Relaxed point defects in Li8TaNb7O24 (R3)

Each is one defect in a periodic cell, named by the atoms that it adds and removes. Nearby atoms may have rearranged, and its site needn't be the most stable one. Unless it was free, the lattice is the bulk crystal's, which may come from another functional.

One O vacancy (Li16Nb14O47Ta2, charge +1, atomic moments summing to 0.9 μB), loosely relaxed in r2SCAN:
79
Lattice="-5.2095 -9.0231 0 -10.419 0 0 0 -6.0154 -9.4816" pbc="T T T"
Li -12.99 -13.658 -9.16
Li -7.89 -13.59 -9.2
Li -10.334 -9.018 -9.25
Li -5.208 -9.049 -9.156
O -5.985 -13.672 -8.277
O -6.104 -10.794 -8.324
O -11.136 -10.656 -8.278
O -8.468 -8.97 -8.265
O -3.411 -8.942 -8.273
O -6.268 -7.389 -8.264
O -11.111 -13.422 -8.209
O -8.794 -11.96 -8.195
O -11.459 -7.603 -8.219
O -8.764 -6.268 -8.218
O -3.514 -6.194 -8.238
O -14.082 -11.767 -7.878
Nb -7.779 -10.525 -7.443
Nb -12.772 -10.383 -7.443
Nb -5.213 -6.012 -7.45
Ta -10.46 -6.301 -7.33
Nb -5.33 -12.351 -7.094
Nb -2.749 -7.617 -6.826
Nb -7.766 -7.527 -6.818
Nb -10.342 -12.07 -6.745
O -12.081 -11.82 -6.029
O -6.792 -11.81 -5.996
O -9.309 -10.665 -5.96
O -7.061 -9.101 -6.014
O -9.547 -7.47 -6.011
O -4.464 -7.363 -5.995
O -1.596 -6.247 -6.03
O -6.836 -6.1 -6.011
O -9.788 -4.715 -6.029
O -4.483 -4.638 -5.962
O -12.661 -9.268 -5.812
Li -7.824 -4.491 -5.12
Li -10.278 -9.096 -4.954
Li -2.578 -4.542 -5.033
Li -5.405 -8.747 -4.906
Li -7.789 -10.562 -4.41
Li -5.195 -5.937 -4.41
Li -10.428 -5.981 -4.349
Li -12.874 -10.459 -4.219
O -8.704 -3.14 -3.581
O -11.061 -10.414 -3.487
O -5.885 -10.373 -3.514
O -8.824 -8.899 -3.491
O -11.295 -7.698 -3.465
O -8.511 -5.909 -3.525
O -3.286 -5.907 -3.496
O -11.449 -4.383 -3.506
O -6.223 -4.344 -3.518
O -3.484 -3.182 -3.496
O -14.064 -8.883 -3.435
O -6.075 -7.645 -3.446
Nb -10.411 -2.959 -2.764
Nb -13.022 -7.482 -2.691
Nb -7.827 -7.494 -2.711
Ta -5.186 -2.985 -2.679
Nb -7.812 -4.474 -2.098
Nb -10.42 -9.003 -2.014
Nb -5.206 -8.986 -1.98
Nb -2.581 -4.48 -2.043
O -7.135 -6.05 -1.275
O -9.531 -4.273 -1.316
O -4.337 -4.298 -1.285
O -6.78 -3.08 -1.299
O -1.567 -3.076 -1.282
O -9.72 -1.578 -1.261
O -4.513 -1.586 -1.26
O -12.138 -8.814 -1.223
O -6.948 -8.816 -1.246
O -9.381 -7.6 -1.245
O -4.187 -7.574 -1.203
O -12.346 -6.068 -1.215
Li -5.265 -5.908 -0.618
Li -10.405 -5.978 -0.32
Li -7.815 -1.519 -0.339
Li -2.601 -1.528 -0.332

One interstitial O atom (Li16Nb14O49Ta2, charge -3, atomic moments summing to 0.9 μB), loosely relaxed in r2SCAN:
81
Lattice="-5.2095 -9.0231 0 -10.419 0 0 0 -6.0154 -9.4816" pbc="T T T"
Li -13.106 -13.606 -9.125
Li -7.773 -13.536 -9.124
Li -10.376 -9.034 -9.145
Li -5.203 -8.932 -9.126
O -5.93 -13.512 -8.188
O -11.11 -13.378 -8.236
O -8.775 -11.932 -8.196
O -6.015 -10.768 -8.23
O -8.434 -8.974 -8.247
O -11.493 -7.445 -8.209
O -6.237 -7.333 -8.241
O -8.774 -6.24 -8.225
O -3.492 -6.131 -8.188
O -11.081 -10.585 -8.078
O -3.518 -8.796 -8.057
O -13.998 -12.229 -7.978
Nb -13.025 -10.523 -7.606
Nb -7.725 -10.563 -7.417
Ta -10.495 -6.071 -7.37
Nb -5.199 -5.923 -7.419
Nb -7.809 -7.513 -6.814
Nb -5.119 -12.089 -6.726
Nb -10.424 -11.92 -6.733
Nb -2.688 -7.575 -6.707
O -12.154 -11.832 -6.008
O -6.909 -11.831 -5.964
O -4.184 -10.612 -6.021
O -12.325 -9.145 -6.002
O -7.05 -9.068 -6.014
O -9.548 -7.405 -6.023
O -6.85 -6.078 -6.011
O -1.577 -6.137 -5.971
O -4.528 -4.555 -5.978
O -9.305 -10.616 -5.917
O -4.388 -7.241 -5.903
O -9.779 -4.705 -5.901
Li -10.435 -9.036 -5.07
Li -5.208 -9.039 -5.063
Li -7.784 -4.49 -5.075
Li -2.619 -4.491 -4.967
Li -13.008 -10.524 -4.502
Li -7.848 -10.566 -4.394
Li -10.434 -5.981 -4.379
Li -5.206 -5.992 -4.406
O -5.88 -10.349 -3.567
O -11.243 -7.808 -3.596
O -6.333 -4.379 -3.592
O -11.093 -10.482 -3.531
O -8.773 -8.959 -3.487
O -14.055 -8.904 -3.52
O -6.083 -7.623 -3.473
O -8.574 -5.967 -3.48
O -3.309 -5.895 -3.506
O -11.47 -4.403 -3.484
O -8.744 -3.199 -3.531
O -3.504 -3.199 -3.471
Nb -12.946 -7.457 -2.777
Nb -7.809 -7.534 -2.679
Ta -5.227 -3.099 -2.722
Nb -10.519 -2.95 -2.749
Nb -10.43 -9.101 -2.085
Nb -5.119 -8.97 -2.062
Nb -7.908 -4.478 -2.091
Nb -2.625 -4.535 -1.898
O -12.063 -6.221 -1.474
O -4.585 -4.47 -1.461
O -1.621 -2.863 -1.448
O -12.136 -8.906 -1.304
O -6.87 -8.793 -1.251
O -9.395 -7.71 -1.252
O -4.113 -7.562 -1.267
O -7.194 -6.061 -1.25
O -9.603 -4.282 -1.262
O -6.851 -3.095 -1.315
O -4.542 -1.677 -1.272
O -9.693 -1.546 -1.268
Li -7.831 -1.511 -0.352
Li -10.419 -6.089 -0.345
Li -5.258 -5.975 -0.342
Li -2.533 -1.478 -0.305
O -2.668 -4.561 -0.006

One interstitial Ta atom (Li16Nb14O48Ta3, charge +4, atomic moments summing to 0.9 μB), loosely relaxed in r2SCAN:
81
Lattice="-5.2095 -9.0231 0 -10.419 0 0 0 -6.0154 -9.4816" pbc="T T T"
Li -2.552 -7.511 -9.438
Li -13.032 -13.554 -9.167
Li -10.494 -8.98 -9.151
Li -7.749 -13.598 -9.149
Li -5.164 -8.973 -9.145
O -8.862 -11.944 -8.354
O -8.522 -8.92 -8.359
O -11.104 -13.462 -8.25
O -5.913 -13.474 -8.253
O -14.051 -11.906 -8.26
O -11.293 -10.687 -8.265
O -6.063 -10.715 -8.347
O -6.219 -7.433 -8.271
O -3.293 -8.906 -8.219
O -11.452 -7.418 -8.2
O -8.722 -6.215 -8.241
O -3.455 -6.217 -8.222
Nb -7.817 -10.528 -7.726
Nb -12.999 -10.503 -7.471
Nb -5.184 -6.062 -7.475
Ta -10.452 -6.009 -7.421
Nb -10.452 -12.103 -6.873
Nb -5.146 -12.021 -6.875
Nb -7.852 -7.461 -6.874
Nb -2.599 -7.524 -6.735
O -12.119 -11.843 -6.043
O -6.963 -11.766 -6.041
O -9.32 -10.643 -6.041
O -4.203 -10.635 -6.023
O -7.173 -9.169 -6.035
O -12.362 -9.135 -5.97
O -9.537 -7.342 -6.027
O -4.328 -7.291 -5.98
O -6.791 -6.151 -6.042
O -1.533 -6.132 -5.981
O -9.74 -4.582 -6.042
O -4.498 -4.582 -6.02
Li -7.817 -4.514 -5.16
Li -10.585 -8.949 -5.132
Li -5.047 -8.932 -5.113
Li -2.598 -4.696 -5.134
Ta -7.843 -10.513 -4.662
Li -12.975 -10.524 -4.453
Li -5.23 -6.005 -4.462
Li -10.418 -5.99 -4.443
O -8.547 -5.906 -3.654
O -6.177 -10.499 -3.59
O -8.634 -9.138 -3.571
O -6.214 -4.41 -3.585
O -8.699 -3.133 -3.599
O -3.42 -2.92 -3.57
O -11.062 -10.438 -3.538
O -14.092 -8.902 -3.514
O -11.3 -7.76 -3.53
O -6.084 -7.738 -3.501
O -3.255 -5.906 -3.536
O -11.473 -4.361 -3.536
Nb -13.032 -7.516 -2.75
Nb -7.777 -7.396 -2.655
Nb -10.33 -3.036 -2.727
Ta -5.313 -3.038 -2.656
Nb -7.827 -4.618 -2.223
Nb -10.497 -9.052 -2.079
Nb -2.518 -4.558 -2.068
Li -2.621 -1.505 -2.077
Nb -5.209 -8.93 -2.038
O -9.394 -7.655 -1.398
O -9.556 -4.34 -1.392
O -4.297 -4.312 -1.428
O -6.763 -3.101 -1.387
O -9.748 -1.578 -1.395
O -6.964 -8.962 -1.297
O -12.16 -8.845 -1.26
O -12.291 -6.112 -1.265
O -1.634 -3.038 -1.314
O -4.44 -1.592 -1.328
O -4.169 -7.595 -1.249
O -7.07 -6.13 -1.238
Li -10.373 -6.056 -0.401
Li -5.192 -5.981 -0.382
Li -7.856 -1.543 -0.417

One interstitial Nb atom (Li16Nb15O48Ta2, charge +4, atomic moments summing to 0.9 μB), loosely relaxed in r2SCAN:
81
Lattice="-5.2095 -9.0231 0 -10.419 0 0 0 -6.0154 -9.4816" pbc="T T T"
Li -2.558 -7.518 -9.446
Li -13.032 -13.556 -9.16
Li -7.766 -13.602 -9.149
Li -10.48 -8.982 -9.136
Li -5.16 -8.981 -9.124
O -8.858 -11.946 -8.368
O -6.078 -10.73 -8.351
O -11.104 -13.468 -8.264
O -5.907 -13.487 -8.278
O -14.048 -11.908 -8.279
O -11.298 -10.693 -8.283
O -8.511 -8.937 -8.337
O -6.216 -7.43 -8.27
O -8.721 -6.224 -8.25
O -3.295 -8.908 -8.22
O -11.451 -7.425 -8.206
O -3.454 -6.218 -8.227
Nb -7.823 -10.547 -7.682
Nb -12.998 -10.512 -7.478
Nb -5.184 -6.053 -7.475
Ta -10.449 -6.015 -7.427
Nb -10.455 -12.094 -6.877
Nb -5.14 -12.034 -6.885
Nb -7.842 -7.46 -6.87
Nb -2.599 -7.53 -6.737
O -12.141 -11.851 -6.058
O -6.947 -11.842 -6.063
O -9.39 -10.627 -6.057
O -9.722 -4.598 -6.053
O -4.211 -10.642 -6.03
O -12.362 -9.14 -5.973
O -7.126 -9.133 -6.022
O -9.526 -7.341 -6.018
O -4.324 -7.288 -5.975
O -6.791 -6.136 -6.041
O -1.527 -6.137 -5.984
O -4.501 -4.576 -6.022
Li -2.602 -4.704 -5.15
Li -7.808 -4.502 -5.162
Li -10.574 -8.957 -5.138
Li -5.044 -8.936 -5.13
Nb -7.826 -10.538 -4.704
Li -12.984 -10.542 -4.471
Li -5.233 -5.991 -4.47
Li -10.414 -5.994 -4.45
O -6.103 -10.481 -3.562
O -8.501 -5.915 -3.571
O -6.222 -4.383 -3.569
O -8.69 -3.181 -3.581
O -3.445 -2.97 -3.563
O -11.083 -10.439 -3.522
O -8.674 -9.072 -3.539
O -14.092 -8.903 -3.514
O -11.298 -7.756 -3.52
O -6.091 -7.728 -3.502
O -3.259 -5.901 -3.53
O -11.465 -4.375 -3.521
Nb -13.035 -7.515 -2.753
Nb -7.813 -7.472 -2.729
Nb -10.361 -3.019 -2.74
Ta -5.266 -3.023 -2.691
Nb -7.814 -4.516 -2.152
Nb -10.501 -9.04 -2.062
Nb -2.533 -4.561 -2.057
Li -2.616 -1.487 -2.118
Nb -5.199 -8.946 -2.039
O -9.394 -7.647 -1.385
O -9.543 -4.313 -1.36
O -4.309 -4.309 -1.409
O -6.765 -3.096 -1.359
O -9.74 -1.579 -1.373
O -6.968 -8.921 -1.307
O -12.171 -8.841 -1.256
O -4.173 -7.591 -1.261
O -12.296 -6.113 -1.263
O -7.119 -6.106 -1.339
O -1.638 -3.029 -1.328
O -4.438 -1.591 -1.333
Li -10.372 -6.051 -0.391
Li -5.206 -5.99 -0.392
Li -7.861 -1.523 -0.38

O in place of one Li atom (Li15Nb14O49Ta2, charge +4, atomic moments summing to 0.8 μB), loosely relaxed in r2SCAN:
80
Lattice="-5.2095 -9.0231 0 -10.419 0 0 0 -6.0154 -9.4816" pbc="T T T"
Li -13.285 -13.582 -9.293
Li -10.413 -9.048 -9.159
Li -5.182 -9.017 -9.163
Li -7.61 -13.514 -9.049
O -11.1 -13.396 -8.652
O -14.048 -11.941 -8.262
O -6.196 -7.373 -8.28
O -3.414 -6.165 -8.335
O -5.841 -13.429 -8.195
O -6.055 -10.688 -8.209
O -8.466 -8.924 -8.201
O -3.271 -8.936 -8.235
O -11.386 -7.39 -8.21
O -8.681 -6.189 -8.237
O -11.244 -10.638 -8.123
O -8.764 -11.998 -7.986
Nb -13.087 -10.556 -7.457
Nb -5.031 -6.168 -7.41
Ta -10.372 -5.985 -7.385
Nb -7.668 -10.383 -7.32
Nb -2.437 -7.563 -6.825
Nb -7.767 -7.397 -6.816
Nb -5.192 -12.055 -6.743
Nb -10.419 -11.688 -6.686
O -4.464 -4.453 -6.318
O -4.277 -7.32 -6.071
O -6.701 -5.997 -6.082
O -12.157 -11.86 -5.976
O -4.128 -10.628 -6.011
O -12.264 -9.095 -5.961
O -7.043 -9.013 -5.992
O -9.471 -7.259 -5.984
O -1.524 -6.108 -6.006
O -9.697 -4.61 -5.969
O -6.877 -11.78 -5.917
O -9.368 -10.444 -5.813
Li -10.378 -8.808 -5.119
Li -5.172 -9.056 -5.031
Li -7.764 -4.498 -5.033
Li -2.515 -4.514 -5.038
Li -13.084 -10.597 -4.423
Li -7.859 -10.585 -4.281
Li -10.403 -5.997 -4.335
Li -5.248 -6.034 -4.348
O -6.109 -7.679 -3.578
O -3.321 -5.948 -3.581
O -11.235 -10.618 -3.475
O -5.946 -10.437 -3.455
O -14.13 -8.936 -3.502
O -11.334 -7.754 -3.515
O -6.264 -4.524 -3.492
O -11.47 -4.41 -3.474
O -3.542 -3.27 -3.483
O -8.726 -3.223 -3.471
O -8.572 -5.933 -3.432
O -8.926 -8.853 -3.274
Nb -13.081 -7.516 -2.773
Nb -7.717 -7.49 -2.712
Nb -10.431 -2.997 -2.685
Ta -5.248 -3.233 -2.621
Nb -10.613 -9.316 -2.228
Nb -2.584 -4.507 -2.068
Nb -5.213 -9.058 -2.017
Nb -7.946 -4.54 -1.996
O -12.198 -8.878 -1.279
O -6.973 -8.792 -1.268
O -4.228 -7.606 -1.291
O -12.443 -6.178 -1.283
O -4.357 -4.394 -1.266
O -4.555 -1.664 -1.263
O -7.297 -6.188 -1.176
O -9.581 -4.223 -1.185
O -6.79 -3.206 -1.25
O -1.624 -3.131 -1.232
O -9.752 -1.582 -1.207
O -9.813 -7.545 -0.953
Li -2.632 -1.484 -0.391
Li -5.211 -6.028 -0.308
Li -7.841 -1.547 -0.321
O -10.534 -6.759 -0.21

Li in place of one O atom (Li17Nb14O47Ta2, charge -1), loosely relaxed in r2SCAN:
80
Lattice="-5.2095 -9.0231 0 -10.419 0 0 0 -6.0154 -9.4816" pbc="T T T"
Li -12.938 -13.795 -9.448
Li -7.8 -13.483 -9.133
Li -10.424 -9.051 -9.083
Li -5.242 -9.008 -9.107
O -3.442 -8.844 -8.414
O -6.096 -10.679 -8.346
O -11.39 -7.416 -8.258
O -3.457 -6.079 -8.308
O -11.261 -13.477 -8.211
O -5.764 -13.382 -8.234
O -8.864 -11.902 -8.239
O -11.402 -10.735 -8.216
O -8.492 -8.909 -8.207
O -6.215 -7.375 -8.235
O -8.654 -6.101 -8.178
Nb -5.112 -5.996 -7.466
Nb -7.753 -10.564 -7.437
Ta -10.467 -6.003 -7.368
Nb -13.078 -10.297 -7.282
Li -7.708 -4.594 -7.062
Nb -2.609 -7.693 -6.931
Nb -10.482 -11.955 -6.779
Nb -5.131 -11.976 -6.755
Nb -7.793 -7.526 -6.798
O -4.308 -7.312 -6.053
O -1.482 -6.059 -6.053
O -9.486 -4.535 -6.09
O -12.207 -12.005 -6
O -6.965 -11.732 -5.991
O -9.478 -10.579 -5.988
O -7.079 -9.081 -5.982
O -9.521 -7.295 -6.001
O -6.827 -6.052 -6.01
O -4.513 -4.559 -6.039
O -4.187 -10.558 -5.882
O -12.263 -9.129 -5.759
Li -2.613 -4.576 -5.182
Li -10.448 -9.021 -5.089
Li -5.191 -8.971 -5.08
Li -7.784 -4.48 -4.781
Li -7.84 -10.541 -4.468
Li -5.232 -5.96 -4.491
Li -12.974 -10.486 -4.421
Li -10.463 -6.064 -4.436
O -3.304 -5.918 -3.562
O -11.109 -10.492 -3.49
O -5.937 -10.437 -3.454
O -14.102 -8.917 -3.505
O -8.841 -8.914 -3.503
O -11.293 -7.705 -3.508
O -6.11 -7.682 -3.483
O -11.436 -4.403 -3.496
O -3.517 -3.214 -3.481
O -8.533 -5.908 -3.44
O -6.258 -4.418 -3.44
O -8.696 -3.199 -3.432
Nb -13.047 -7.509 -2.8
Nb -7.829 -7.523 -2.698
Nb -10.435 -2.997 -2.688
Ta -5.22 -3.029 -2.66
Nb -10.438 -9.033 -2.074
Nb -2.616 -4.521 -2.055
Nb -5.214 -9.015 -2.021
Nb -7.846 -4.51 -1.964
O -12.18 -8.884 -1.327
O -6.945 -8.809 -1.251
O -9.439 -7.636 -1.264
O -4.166 -7.606 -1.281
O -12.361 -6.14 -1.293
O -4.348 -4.365 -1.278
O -1.596 -3.129 -1.26
O -4.521 -1.602 -1.293
O -7.152 -6.113 -1.207
O -9.568 -4.307 -1.199
O -6.783 -3.105 -1.237
O -9.728 -1.571 -1.234
Li -10.49 -6.017 -0.252
Li -5.342 -5.976 -0.296
Li -7.835 -1.558 -0.262
Li -2.691 -1.522 -0.327

Li in place of one O atom (Li17Nb14O47Ta2, charge -3), loosely relaxed in r2SCAN:
80
Lattice="-5.2095 -9.0231 0 -10.419 0 0 0 -6.0154 -9.4816" pbc="T T T"
Li -7.941 -13.545 -9.214
Li -12.718 -14.12 -9.068
Li -10.543 -9.058 -9.133
Li -5.183 -9.035 -9.094
O -5.772 -13.407 -8.251
O -6.084 -10.697 -8.326
O -3.46 -8.888 -8.292
O -3.448 -6.129 -8.25
O -11.122 -13.501 -8.191
O -8.85 -11.94 -8.241
O -11.418 -10.79 -8.187
O -8.491 -8.97 -8.202
O -11.391 -7.46 -8.213
O -6.227 -7.378 -8.229
O -8.711 -6.288 -8.221
Nb -7.767 -10.6 -7.442
Nb -5.104 -6.059 -7.39
Ta -10.453 -6.005 -7.372
Nb -13.013 -10.324 -7.176
Nb -2.569 -7.711 -6.875
Nb -10.481 -12.04 -6.753
Nb -5.078 -11.998 -6.768
Nb -7.808 -7.532 -6.775
O -1.471 -6.087 -6.058
O -9.51 -4.583 -6.121
O -6.923 -11.773 -6.02
O -9.448 -10.623 -6.007
O -7.103 -9.114 -5.975
O -4.299 -7.364 -6.007
O -9.527 -7.323 -5.97
O -6.776 -6.159 -5.952
O -4.483 -4.605 -5.981
O -12.121 -11.921 -5.876
O -4.198 -10.578 -5.848
O -12.294 -9.124 -5.639
Li -2.501 -4.637 -5.273
Li -7.778 -4.524 -5.077
Li -10.428 -9.083 -4.988
Li -5.205 -8.989 -4.993
Li -7.841 -10.47 -4.457
Li -10.434 -6.084 -4.434
Li -5.214 -5.98 -4.417
Li -12.954 -10.522 -4.267
O -11.297 -4.484 -3.704
O -3.275 -5.93 -3.638
O -8.842 -8.925 -3.464
O -11.28 -7.703 -3.452
O -8.563 -5.934 -3.515
O -6.212 -4.432 -3.464
O -8.696 -3.193 -3.461
O -3.51 -3.11 -3.507
O -11.088 -10.525 -3.377
O -5.977 -10.319 -3.418
O -14.076 -8.837 -3.399
O -6.097 -7.626 -3.445
Nb -7.831 -7.49 -2.677
Nb -12.999 -7.396 -2.71
Nb -10.612 -2.91 -2.603
Ta -5.202 -3.147 -2.531
Nb -2.382 -4.317 -2.378
Nb -7.986 -4.414 -2.133
Nb -10.441 -9.099 -2.024
Nb -5.16 -8.927 -1.957
O -7.286 -6.07 -1.266
O -12.321 -5.988 -1.326
O -4.306 -4.369 -1.276
O -12.151 -8.846 -1.234
O -6.914 -8.749 -1.201
O -9.433 -7.663 -1.241
O -4.162 -7.46 -1.184
O -9.629 -4.288 -1.204
O -6.814 -3.153 -1.232
O -4.512 -1.623 -1.18
O -9.673 -1.467 -1.202
O -1.586 -3.017 -1.087
Li -10.5 -5.999 -0.292
Li -5.717 -5.932 -0.314
Li -3.426 -5.718 -0.256
Li -7.891 -1.654 -0.257
Li -2.672 -1.591 -0.274

Li in place of one O atom (Li17Nb14O47Ta2, charge +2, atomic moments summing to 0.7 μB), loosely relaxed in r2SCAN:
80
Lattice="-5.2095 -9.0231 0 -10.419 0 0 0 -6.0154 -9.4816" pbc="T T T"
Li -7.815 -13.504 -9.224
Li -10.447 -8.994 -9.2
Li -5.229 -9.023 -9.147
O -11.386 -10.755 -8.255
O -3.316 -8.875 -8.258
O -3.458 -6.146 -8.257
O -11.255 -13.484 -8.208
O -5.733 -13.342 -8.244
O -8.889 -11.909 -8.232
O -6.094 -10.719 -8.181
O -8.502 -8.907 -8.228
O -6.215 -7.427 -8.203
O -11.401 -7.318 -8.246
O -8.604 -6.078 -8.213
Nb -5.19 -6.011 -7.463
Nb -7.856 -10.516 -7.441
Ta -10.343 -5.961 -7.446
Nb -13.004 -10.339 -7.342
Li -7.724 -4.597 -7.039
Nb -10.442 -12.006 -6.791
Nb -7.783 -7.549 -6.771
Nb -2.566 -7.357 -6.827
Nb -5.277 -11.975 -6.714
O -12.236 -11.947 -6.088
O -9.546 -4.527 -6.091
O -9.447 -10.597 -6.016
O -4.183 -10.611 -5.999
O -7.125 -9.112 -5.967
O -12.336 -9.032 -6.007
O -9.531 -7.267 -6.047
O -4.285 -7.255 -6.016
O -6.822 -6.052 -6.031
O -1.513 -5.995 -6.043
O -4.531 -4.571 -6.028
O -6.994 -11.817 -5.946
Li -10.381 -9.002 -5.033
Li -5.201 -8.997 -5.015
Li -2.679 -4.474 -4.991
Li -7.808 -4.485 -4.739
Li -7.832 -10.551 -4.351
Li -5.237 -5.975 -4.375
Li -13.049 -10.573 -4.274
Li -10.418 -6.021 -4.339
O -11.307 -7.735 -3.552
O -11.104 -10.509 -3.516
O -5.914 -10.451 -3.486
O -14.089 -8.927 -3.538
O -8.855 -8.912 -3.526
O -6.114 -7.695 -3.502
O -8.531 -5.911 -3.451
O -3.3 -5.924 -3.543
O -11.444 -4.411 -3.486
O -3.517 -3.239 -3.462
O -6.262 -4.417 -3.44
O -8.698 -3.201 -3.439
Nb -13.041 -7.526 -2.797
Nb -7.83 -7.528 -2.711
Nb -10.439 -3.012 -2.683
Ta -5.225 -3.033 -2.648
Nb -10.424 -9.047 -2.082
Nb -5.218 -9.025 -2.042
Nb -7.842 -4.518 -1.965
Nb -2.616 -4.538 -2.027
O -12.172 -8.899 -1.342
O -6.943 -8.816 -1.259
O -9.431 -7.656 -1.26
O -4.165 -7.631 -1.284
O -12.355 -6.158 -1.275
O -4.524 -1.613 -1.271
O -7.163 -6.125 -1.205
O -4.339 -4.364 -1.221
O -9.56 -4.306 -1.198
O -6.77 -3.129 -1.211
O -1.594 -3.136 -1.242
O -9.744 -1.579 -1.23
Li -5.342 -6.061 -0.443
Li -10.466 -6.011 -0.368
Li -7.826 -1.546 -0.379
Li -2.612 -1.5 -0.398
Li -12.898 -7.759 -0.022

Li in place of one O atom (Li17Nb14O47Ta2, charge -2, atomic moments summing to 0.9 μB), loosely relaxed in r2SCAN:
80
Lattice="-5.2095 -9.0231 0 -10.419 0 0 0 -6.0154 -9.4816" pbc="T T T"
Li -7.993 -13.556 -9.241
Li -10.543 -9.045 -9.152
Li -12.739 -14.088 -9.127
Li -5.147 -9.049 -9.089
O -5.724 -13.392 -8.261
O -6.073 -10.703 -8.29
O -11.129 -13.507 -8.21
O -8.853 -11.938 -8.231
O -11.424 -10.825 -8.218
O -8.489 -8.963 -8.199
O -3.378 -8.878 -8.206
O -11.395 -7.431 -8.196
O -6.221 -7.412 -8.214
O -8.688 -6.271 -8.229
O -3.457 -6.142 -8.222
Nb -7.773 -10.587 -7.441
Ta -10.406 -5.997 -7.406
Nb -5.151 -6.048 -7.404
Nb -13.016 -10.404 -7.219
Nb -10.457 -12.04 -6.763
Nb -2.565 -7.593 -6.799
Nb -7.806 -7.546 -6.764
Nb -5.103 -12.006 -6.739
O -1.511 -6.053 -6.08
O -9.547 -4.592 -6.088
O -6.93 -11.775 -6.011
O -9.452 -10.616 -6.013
O -7.108 -9.12 -5.965
O -9.537 -7.308 -5.988
O -4.292 -7.338 -5.985
O -6.774 -6.157 -5.964
O -4.495 -4.6 -5.986
O -12.141 -11.913 -5.927
O -4.177 -10.605 -5.841
O -12.326 -9.086 -5.74
Li -2.536 -4.591 -5.217
Li -7.783 -4.523 -5.051
Li -10.421 -9.076 -4.979
Li -5.205 -9.007 -4.958
Li -7.839 -10.473 -4.42
Li -10.405 -6.056 -4.421
Li -5.215 -5.978 -4.39
Li -12.992 -10.535 -4.237
O -11.303 -4.48 -3.701
O -3.27 -5.934 -3.641
O -8.838 -8.923 -3.47
O -11.283 -7.72 -3.49
O -8.552 -5.933 -3.522
O -6.21 -4.431 -3.466
O -8.697 -3.197 -3.459
O -3.505 -3.127 -3.51
O -11.084 -10.532 -3.394
O -5.972 -10.322 -3.416
O -14.071 -8.845 -3.413
O -6.094 -7.629 -3.447
Nb -7.827 -7.487 -2.678
Nb -12.991 -7.405 -2.722
Nb -10.609 -2.916 -2.594
Ta -5.197 -3.151 -2.531
Nb -2.378 -4.322 -2.359
Nb -7.982 -4.414 -2.128
Nb -10.431 -9.108 -2.036
Nb -5.161 -8.933 -1.961
O -12.142 -8.853 -1.252
O -7.298 -6.073 -1.258
O -12.318 -6.003 -1.329
O -4.3 -4.36 -1.259
O -6.909 -8.745 -1.193
O -9.438 -7.665 -1.246
O -4.151 -7.472 -1.186
O -9.626 -4.284 -1.199
O -6.807 -3.158 -1.228
O -4.506 -1.624 -1.174
O -9.672 -1.466 -1.194
O -1.586 -3.013 -1.076
Li -10.504 -5.992 -0.334
Li -5.751 -5.962 -0.288
Li -3.471 -5.791 -0.321
Li -7.874 -1.663 -0.279
Li -2.638 -1.564 -0.272

Li in place of one Ta atom (Li17Nb14O48Ta, charge -3, atomic moments summing to 0.8 μB), loosely relaxed in r2SCAN:
80
Lattice="-5.2095 -9.0231 0 -10.419 0 0 0 -6.0154 -9.4816" pbc="T T T"
Li -10.393 -9.027 -9.121
Li -5.201 -9.024 -9.116
Li -13.069 -13.62 -9.037
Li -7.744 -13.512 -8.986
O -14.015 -11.978 -8.272
O -6.078 -10.656 -8.327
O -3.35 -8.96 -8.299
O -11.501 -7.47 -8.263
O -6.141 -7.434 -8.326
O -11.1 -13.471 -8.238
O -5.925 -13.395 -8.222
O -8.824 -11.868 -8.194
O -11.323 -10.702 -8.217
O -8.559 -8.94 -8.245
O -8.599 -6.246 -8.248
O -3.448 -6.172 -8.19
Li -10.364 -6.001 -7.476
Nb -13.122 -10.495 -7.443
Nb -7.684 -10.462 -7.407
Nb -5.27 -6.067 -7.427
Nb -5.188 -12.313 -6.867
Nb -8.072 -7.403 -6.865
Nb -10.392 -11.98 -6.779
Nb -2.535 -7.346 -6.727
O -4.163 -10.643 -6.068
O -7.117 -9.082 -6.058
O -12.282 -9.026 -6.054
O -12.123 -11.817 -5.974
O -6.878 -11.82 -5.994
O -4.332 -7.336 -5.992
O -6.783 -6.153 -6.013
O -4.529 -4.557 -5.96
O -9.392 -10.623 -5.926
O -9.606 -7.423 -5.873
O -9.598 -4.581 -5.852
O -1.693 -6.027 -5.816
Li -5.238 -9.064 -5.311
Li -10.431 -9.057 -5.098
Li -7.734 -4.508 -5.123
Li -2.641 -4.401 -5.107
Li -10.416 -6.011 -4.691
Li -13.041 -10.554 -4.513
Li -7.801 -10.483 -4.506
Li -5.209 -6.01 -4.491
O -11.11 -10.454 -3.487
O -5.914 -10.436 -3.482
O -14.033 -8.94 -3.472
O -8.819 -8.935 -3.457
O -11.301 -7.732 -3.468
O -8.481 -5.936 -3.475
O -3.339 -5.944 -3.461
O -11.468 -4.393 -3.489
O -6.228 -4.395 -3.487
O -8.683 -3.176 -3.471
O -3.503 -3.197 -3.49
O -6.08 -7.704 -3.445
Nb -13.031 -7.526 -2.7
Nb -7.809 -7.527 -2.686
Nb -10.418 -3.007 -2.728
Ta -5.209 -3.006 -2.684
Nb -10.426 -9.02 -2.033
Nb -5.209 -9.036 -2.011
Nb -7.811 -4.521 -2.037
Nb -2.602 -4.514 -2.042
O -4.177 -7.633 -1.25
O -12.311 -6.094 -1.265
O -9.545 -4.341 -1.275
O -4.344 -4.316 -1.282
O -6.78 -3.102 -1.283
O -1.581 -3.114 -1.264
O -9.721 -1.612 -1.255
O -4.505 -1.61 -1.279
O -6.929 -8.864 -1.225
O -12.142 -8.841 -1.245
O -9.397 -7.63 -1.243
O -7.113 -6.099 -1.238
Li -5.246 -6.067 -0.224
Li -10.414 -6.01 -0.222
Li -2.631 -1.563 -0.227
Li -7.825 -1.471 -0.227
